Relaxed structures from a DFT study of interstitial H at the P core of the 90° Shockley partial in InP (F-43m)

They can include metastable forms and reference structures, such as a clean host or a free molecule. Learned potentials proposed many of the starting structures, and made any amorphous part.

The defect in the dipole's cell (HIn288P288, charge -2, net moment 1 μB), relaxed in r2SCAN:
577
Lattice="20.4103 -20.5032 0.021 22.9027 20.5032 -0.0398 0 0 16.707" pbc="T T T"
P 21.244 -17.516 0.048
In 23.636 -16.651 0.037
P 16.291 -14.068 0.034
P 23.521 -14.094 0.02
In 18.713 -13.225 0.028
P 11.418 -10.679 0.041
P 18.679 -10.666 0.018
In 13.839 -9.803 0.016
In 21.094 -9.815 0.01
P 21.134 -7.256 0.004
In 8.951 -6.375 0.031
In 16.328 -6.395 0.005
P 37.681 -3.901 -0.005
P 8.854 -3.819 0.033
P 16.474 -3.842 -0.003
In 3.981 -2.987 0.039
In 18.918 -2.982 -0.003
P 19.349 -0.448 -0.009
P 39.744 -0.433 0.028
In 8.198 0.403 0.049
P 36.905 2.989 0.018
In 31.89 3.761 0.025
In 17.378 3.91 -0.011
In 39.326 3.881 0.009
P 31.889 6.348 0.011
P 24.597 6.424 -0.013
P 17.442 6.452 -0.012
In 34.312 7.235 0.013
In 19.831 7.298 -0.013
In 27.023 7.26 -0.008
P 19.836 9.849 -0.005
P 27.052 9.824 -0.004
In 15.045 10.624 -0.008
In 22.236 10.695 -0.006
In 29.474 10.676 0.004
P 15.007 13.165 0.017
P 29.441 13.24 -0.003
P 22.187 13.251 0.002
In 17.383 14.048 -0.016
In 24.593 14.1 -0.001
P 24.473 16.655 0.003
In 19.632 17.505 0.004
In 33.125 -3.187 0.114
P 3.602 -0.444 0.115
In 1.2 0.439 0.082
In 14.537 0.599 0.2
P 33.757 -0.696 0.518
P 35.75 -0.72 1.462
In 12.056 0.597 1.474
P 12.749 -3.724 1.94
P 29.987 -0.48 1.949
In 12.668 -6.302 2.043
In 25.397 0.441 1.986
P 11.428 3.04 2.021
P 25.71 2.992 2.045
In 28.176 3.801 2.05
In 6.767 3.898 2.048
In 13.79 3.944 2.045
In 9.07 7.28 2.03
P 17.647 -17.477 2.137
In 20.062 -16.634 2.133
P 19.924 -14.081 2.116
P 27.088 -14.061 2.075
In 15.031 -13.267 2.124
In 22.331 -13.232 2.107
P 15.035 -10.686 2.112
P 22.289 -10.676 2.096
P 29.442 -10.685 2.07
In 31.852 -9.902 2.073
In 10.214 -9.772 2.129
In 17.461 -9.822 2.108
In 24.689 -9.812 2.089
P 31.82 -7.372 2.07
P 17.512 -7.255 2.107
P 24.717 -7.259 2.08
P 10.23 -7.184 2.117
In 19.939 -6.4 2.093
In 27.119 -6.407 2.072
P 27.223 -3.854 2.056
P 5.234 -3.825 2.137
P 20.089 -3.84 2.093
In 36.461 -3.188 2.1
In 22.517 -2.961 2.068
In 29.631 -3.024 2.063
In 15.272 -2.929 2.064
P 15.898 -0.442 2.116
P 22.94 -0.422 2.05
In 18.267 0.432 2.103
In 40.9 0.489 2.088
P 4.406 2.975 2.101
P 18.506 2.989 2.076
In 35.538 3.688 2.092
In 20.899 3.866 2.077
P 35.519 6.296 2.099
P 21.001 6.425 2.079
P 28.245 6.379 2.066
P 13.845 6.477 2.072
In 30.678 7.229 2.105
In 16.248 7.27 2.078
In 23.407 7.281 2.08
P 16.245 9.813 2.086
P 23.436 9.842 2.085
P 30.705 9.814 2.091
In 18.629 10.684 2.085
In 25.849 10.692 2.086
P 18.574 13.239 2.091
P 25.815 13.254 2.091
In 20.967 14.091 2.087
In 28.233 14.117 2.093
P 20.839 16.65 2.091
In 23.23 17.511 2.084
P 22.88 20.063 2.091
In 34.216 -6.592 2.152
P 34.13 -4.07 2.245
In 7.656 -2.922 2.163
In 4.828 0.433 2.178
P 33.039 2.867 2.158
P 7.273 -0.38 2.277
In 32.365 0.373 2.386
H 35.485 0.029 2.644
P 12.321 -0.423 3.862
P 30.641 -4.041 4.142
In 26.081 -2.976 4.145
In 11.644 -2.888 4.1
P 26.452 -0.435 4.119
In 28.884 0.376 4.103
P 14.926 2.974 4.118
In 10.274 3.938 4.122
In 24.515 3.85 4.144
P 10.263 6.478 4.119
P 21.241 -17.515 4.223
In 23.641 -16.658 4.212
P 16.29 -14.074 4.214
P 23.513 -14.104 4.196
In 18.713 -13.233 4.205
In 25.907 -13.247 4.181
P 11.42 -10.69 4.208
P 18.679 -10.676 4.193
P 25.854 -10.697 4.175
In 28.251 -9.863 4.163
In 13.829 -9.774 4.191
In 21.093 -9.823 4.185
P 21.134 -7.267 4.176
P 28.239 -7.325 4.161
P 13.856 -7.188 4.165
In 30.646 -6.555 4.164
In 16.304 -6.366 4.191
In 23.54 -6.395 4.166
In 9.032 -6.249 4.211
P 16.422 -3.803 4.193
P 23.672 -3.842 4.153
P 37.669 -3.847 4.224
P 9.071 -3.642 4.219
In 3.945 -2.994 4.212
In 18.888 -2.963 4.173
P 3.559 -0.449 4.205
P 19.344 -0.431 4.227
P 39.775 -0.441 4.177
In 1.155 0.437 4.201
In 14.715 0.401 4.194
In 21.774 0.44 4.161
P 29.353 2.932 4.156
P 22.087 2.992 4.154
P 36.895 2.99 4.198
P 7.885 3.101 4.157
In 17.314 3.838 4.156
In 39.329 3.882 4.182
P 31.877 6.342 4.207
P 17.409 6.398 4.168
P 24.619 6.417 4.156
In 34.305 7.221 4.184
In 12.66 7.291 4.16
In 19.801 7.268 4.167
In 27.044 7.266 4.156
P 12.644 9.825 4.155
P 19.819 9.827 4.173
P 27.082 9.84 4.165
In 15.053 10.619 4.184
In 22.219 10.684 4.172
In 29.505 10.718 4.176
P 15.021 13.152 4.215
P 22.168 13.243 4.179
P 29.513 13.302 4.172
In 17.374 14.085 4.182
In 24.574 14.091 4.174
P 24.442 16.648 4.176
In 19.642 17.489 4.189
In 32.98 -3.135 4.326
In 31.84 3.754 4.254
In 8.385 0.587 4.403
In 37.524 0.581 4.647
P 32.414 -0.681 4.678
In 10.863 0.59 5.669
P 30.212 -0.569 6.033
In 27.102 -6.427 6.249
P 27.18 -3.881 6.238
In 22.511 -2.976 6.245
In 29.568 -3.025 6.198
P 22.918 -0.438 6.245
In 25.33 0.447 6.226
P 11.442 3.039 6.185
P 18.485 2.98 6.247
P 25.693 2.995 6.239
In 20.893 3.845 6.239
In 28.149 3.834 6.236
In 13.831 3.864 6.223
P 13.841 6.418 6.231
P 21 6.408 6.247
In 9.071 7.276 6.219
In 23.408 7.265 6.243
P 17.616 -17.517 6.32
In 20.031 -16.657 6.311
P 19.909 -14.099 6.297
P 27.087 -14.069 6.281
In 15.062 -13.229 6.308
In 22.317 -13.248 6.285
P 15.048 -10.66 6.277
P 22.276 -10.69 6.276
P 29.447 -10.686 6.251
In 31.852 -9.874 6.266
In 10.217 -9.784 6.298
In 17.473 -9.817 6.281
In 24.675 -9.822 6.26
P 17.52 -7.258 6.265
P 24.698 -7.272 6.257
P 31.831 -7.345 6.264
P 10.231 -7.193 6.295
In 34.223 -6.522 6.316
In 19.943 -6.404 6.263
In 12.667 -6.307 6.277
P 5.21 -3.854 6.286
P 20.087 -3.85 6.25
P 12.738 -3.722 6.28
In 36.465 -3.009 6.331
In 7.619 -2.929 6.283
In 15.242 -2.913 6.305
P 36.075 -0.472 6.321
P 7.011 -0.439 6.328
In 4.648 0.423 6.322
In 18.111 0.435 6.303
In 40.918 0.435 6.326
P 4.392 2.98 6.285
P 33.181 2.968 6.337
In 35.617 3.822 6.327
In 6.765 3.886 6.272
P 28.235 6.403 6.252
P 35.553 6.392 6.276
In 30.671 7.242 6.289
In 16.234 7.258 6.258
P 16.24 9.805 6.277
P 23.433 9.827 6.253
P 30.703 9.823 6.269
In 18.622 10.688 6.259
In 25.847 10.675 6.253
P 18.568 13.244 6.273
P 25.805 13.236 6.255
In 20.962 14.097 6.27
In 28.22 14.095 6.253
P 20.835 16.655 6.285
In 23.228 17.513 6.269
P 22.926 20.07 6.271
P 34.162 -4.004 6.372
P 15.651 -0.376 6.419
In 33.573 0.441 6.588
P 10.583 -0.441 8.039
In 28.998 0.376 8.124
P 25.858 -10.667 8.349
In 28.261 -9.84 8.337
P 28.259 -7.302 8.337
P 13.887 -7.238 8.342
In 30.656 -6.48 8.344
In 23.53 -6.402 8.347
P 30.653 -3.956 8.302
P 16.473 -3.846 8.349
P 23.658 -3.847 8.34
In 18.917 -2.986 8.347
In 26.064 -2.964 8.319
In 11.27 -2.91 8.273
P 19.347 -0.453 8.338
P 26.502 -0.437 8.289
In 21.752 0.443 8.32
P 29.367 2.941 8.307
P 7.941 2.978 8.337
P 22.07 2.992 8.332
P 15.007 3.108 8.334
In 10.3 3.896 8.283
In 17.382 3.906 8.341
In 24.496 3.855 8.327
P 10.26 6.441 8.3
P 17.445 6.448 8.343
P 24.601 6.416 8.338
In 12.661 7.257 8.317
In 19.833 7.297 8.336
In 27.027 7.256 8.344
P 12.649 9.794 8.319
P 19.837 9.848 8.342
P 27.053 9.821 8.348
In 22.237 10.694 8.342
P 22.186 13.249 8.35
In 24.59 14.098 8.346
P 24.47 16.654 8.348
P 21.233 -17.523 8.399
In 23.625 -16.659 8.389
P 16.279 -14.102 8.394
P 23.514 -14.103 8.373
In 18.694 -13.244 8.388
In 25.895 -13.21 8.354
P 11.415 -10.688 8.393
P 18.669 -10.682 8.373
In 13.835 -9.81 8.373
In 21.083 -9.827 8.364
P 21.121 -7.268 8.358
In 8.951 -6.376 8.384
In 16.325 -6.399 8.359
P 37.656 -3.864 8.413
P 8.854 -3.82 8.386
In 33.001 -3.058 8.44
In 3.978 -2.988 8.386
P 39.7 -0.431 8.377
In 1.181 0.431 8.419
In 8.197 0.403 8.402
P 36.872 2.924 8.384
In 31.85 3.743 8.417
In 39.274 3.834 8.378
P 31.879 6.339 8.376
In 34.305 7.221 8.378
In 15.039 10.65 8.362
In 29.475 10.671 8.361
P 14.992 13.19 8.4
P 29.441 13.237 8.351
In 17.359 14.094 8.364
In 19.61 17.524 8.371
P 3.59 -0.445 8.455
In 37.213 0.34 8.492
In 14.541 0.597 8.55
P 33.655 -0.691 8.791
In 12.058 0.596 9.826
P 12.748 -3.725 10.293
P 29.902 -0.492 10.324
P 27.091 -14.061 10.427
P 22.281 -10.687 10.45
P 29.454 -10.679 10.42
In 31.866 -9.886 10.423
In 24.68 -9.822 10.442
P 31.851 -7.357 10.412
P 24.703 -7.271 10.434
In 19.931 -6.406 10.448
In 27.104 -6.422 10.422
In 12.667 -6.304 10.396
P 27.184 -3.873 10.408
In 22.499 -2.968 10.427
In 29.582 -3.03 10.388
In 15.272 -2.93 10.416
P 22.881 -0.426 10.425
In 25.317 0.444 10.365
In 40.898 0.435 10.449
P 11.43 3.039 10.374
P 18.508 2.984 10.428
P 25.695 2.991 10.413
In 28.163 3.81 10.403
In 6.766 3.897 10.4
In 13.791 3.944 10.398
In 20.901 3.86 10.426
P 21.004 6.42 10.427
P 28.239 6.387 10.43
P 13.845 6.477 10.425
In 9.074 7.286 10.383
In 16.248 7.271 10.431
In 23.409 7.28 10.428
P 16.247 9.813 10.439
P 23.436 9.841 10.434
P 30.705 9.809 10.45
In 18.631 10.684 10.433
In 25.849 10.694 10.436
P 18.58 13.232 10.436
P 25.814 13.256 10.44
In 20.966 14.095 10.437
In 28.231 14.119 10.444
P 20.846 16.645 10.437
In 23.231 17.508 10.433
P 22.897 20.057 10.436
P 17.632 -17.514 10.491
In 20.034 -16.653 10.485
P 19.918 -14.096 10.469
In 15.017 -13.284 10.481
In 22.322 -13.243 10.46
P 15.031 -10.698 10.465
In 10.213 -9.775 10.481
In 17.455 -9.83 10.462
P 17.505 -7.262 10.461
P 10.229 -7.186 10.47
In 34.216 -6.447 10.515
P 5.231 -3.824 10.486
P 20.075 -3.847 10.45
In 7.653 -2.922 10.514
In 36.481 -2.891 10.493
P 15.898 -0.445 10.469
In 4.817 0.431 10.523
In 18.268 0.427 10.453
P 33.035 2.824 10.524
P 4.404 2.974 10.451
In 35.556 3.647 10.485
P 35.509 6.278 10.452
In 30.679 7.22 10.469
P 34.151 -3.92 10.569
P 7.265 -0.38 10.627
P 36.012 -0.413 10.556
In 32.318 0.307 10.659
P 12.32 -0.424 12.214
In 28.8 0.413 12.387
In 37.44 0.408 12.41
P 23.514 -14.107 12.547
In 25.907 -13.25 12.532
P 18.68 -10.677 12.545
P 25.854 -10.7 12.527
In 28.252 -9.87 12.512
In 13.828 -9.775 12.54
In 21.092 -9.825 12.537
P 21.13 -7.268 12.531
P 28.241 -7.334 12.508
P 13.853 -7.189 12.518
In 30.654 -6.588 12.498
In 16.302 -6.368 12.545
In 23.535 -6.399 12.519
P 30.629 -4.075 12.45
P 37.707 -3.873 12.528
P 16.416 -3.804 12.549
P 23.661 -3.845 12.514
In 18.882 -2.965 12.533
In 26.068 -2.983 12.494
In 11.643 -2.888 12.453
P 26.402 -0.437 12.49
In 14.715 0.4 12.547
In 21.746 0.445 12.535
P 29.348 2.938 12.517
P 14.926 2.972 12.471
P 22.078 2.995 12.514
P 7.884 3.102 12.51
In 17.314 3.834 12.508
In 10.274 3.94 12.474
In 24.501 3.862 12.499
In 39.306 3.858 12.534
P 17.411 6.392 12.516
P 24.613 6.426 12.513
P 10.264 6.48 12.472
In 34.307 7.22 12.524
In 12.661 7.294 12.513
In 19.804 7.262 12.515
In 27.037 7.279 12.51
P 12.646 9.829 12.509
P 19.824 9.819 12.518
P 27.079 9.85 12.521
In 15.05 10.639 12.525
In 22.221 10.684 12.522
In 29.504 10.723 12.529
P 15.025 13.173 12.541
P 22.172 13.241 12.527
P 29.51 13.306 12.525
In 17.388 14.088 12.524
In 24.575 14.093 12.526
P 24.445 16.648 12.528
In 19.661 17.518 12.534
P 21.237 -17.52 12.572
In 23.636 -16.662 12.562
P 16.298 -14.085 12.561
In 18.71 -13.235 12.555
P 11.417 -10.69 12.561
In 9.031 -6.247 12.563
P 9.069 -3.64 12.571
In 3.944 -2.993 12.564
P 3.562 -0.448 12.559
P 19.324 -0.432 12.592
P 39.853 -0.435 12.585
In 1.155 0.431 12.556
P 36.913 2.958 12.562
In 31.862 3.717 12.601
P 31.882 6.318 12.57
In 32.934 -3.124 12.663
In 8.379 0.587 12.754
P 32.251 -0.637 13.238
In 10.86 0.589 14.019
P 30.229 -0.636 14.239
In 29.593 -3.118 14.52
P 36.256 -0.458 14.488
P 11.44 3.038 14.537
P 19.919 -14.091 14.648
P 27.089 -14.066 14.634
In 15.074 -13.218 14.641
In 22.325 -13.242 14.637
P 15.053 -10.651 14.627
P 22.282 -10.684 14.628
P 29.452 -10.68 14.604
In 31.858 -9.87 14.62
In 10.217 -9.782 14.649
In 17.478 -9.811 14.631
In 24.681 -9.82 14.611
P 17.523 -7.252 14.619
P 24.704 -7.269 14.608
P 31.844 -7.335 14.614
P 10.23 -7.191 14.648
In 34.241 -6.521 14.644
In 19.946 -6.4 14.618
In 27.11 -6.438 14.597
In 12.666 -6.306 14.63
P 5.209 -3.851 14.641
P 27.189 -3.887 14.584
P 20.089 -3.846 14.609
P 12.736 -3.722 14.634
In 22.513 -2.972 14.605
In 36.519 -3.013 14.598
In 7.619 -2.928 14.637
P 22.913 -0.432 14.612
In 25.318 0.463 14.591
P 4.392 2.981 14.637
P 18.48 2.981 14.604
P 25.684 3.008 14.596
In 6.765 3.888 14.625
In 13.829 3.862 14.575
In 20.886 3.85 14.597
In 28.134 3.853 14.573
In 35.663 3.853 14.62
P 13.84 6.417 14.583
P 20.996 6.413 14.604
P 28.232 6.416 14.605
P 35.561 6.414 14.626
In 30.673 7.246 14.631
In 9.073 7.28 14.573
In 16.234 7.254 14.603
In 23.402 7.272 14.599
P 16.243 9.8 14.611
P 23.431 9.833 14.609
P 30.702 9.826 14.621
In 18.631 10.669 14.607
In 25.844 10.681 14.609
P 18.587 13.22 14.607
P 25.803 13.241 14.612
In 20.973 14.095 14.621
In 28.218 14.099 14.607
P 20.852 16.649 14.63
In 23.24 17.517 14.627
P 17.635 -17.504 14.673
In 20.043 -16.648 14.663
P 34.199 -3.986 14.682
In 15.238 -2.913 14.66
P 7.01 -0.438 14.683
In 4.646 0.424 14.679
In 18.101 0.437 14.667
In 40.962 0.455 14.665
P 33.246 2.929 14.695
P 22.963 20.074 14.651
P 15.643 -0.376 14.776
In 33.889 0.429 14.859
P 10.584 -0.44 16.391
In 29.11 0.422 16.483
In 37.371 0.485 16.53
In 11.27 -2.909 16.627
P 26.612 -0.428 16.584
P 29.399 2.969 16.628
In 10.299 3.895 16.636
In 25.903 -13.199 16.707
P 25.87 -10.653 16.703
In 28.274 -9.824 16.69
P 28.283 -7.277 16.691
P 13.889 -7.233 16.695
In 30.685 -6.459 16.694
In 23.546 -6.391 16.7
P 30.719 -3.907 16.662
P 23.689 -3.832 16.69
In 26.104 -2.958 16.672
In 21.752 0.449 16.686
P 7.94 2.979 16.691
P 22.066 2.998 16.69
P 15.005 3.108 16.688
In 24.49 3.866 16.683
P 10.259 6.44 16.654
In 12.66 7.254 16.67
P 12.647 9.793 16.675
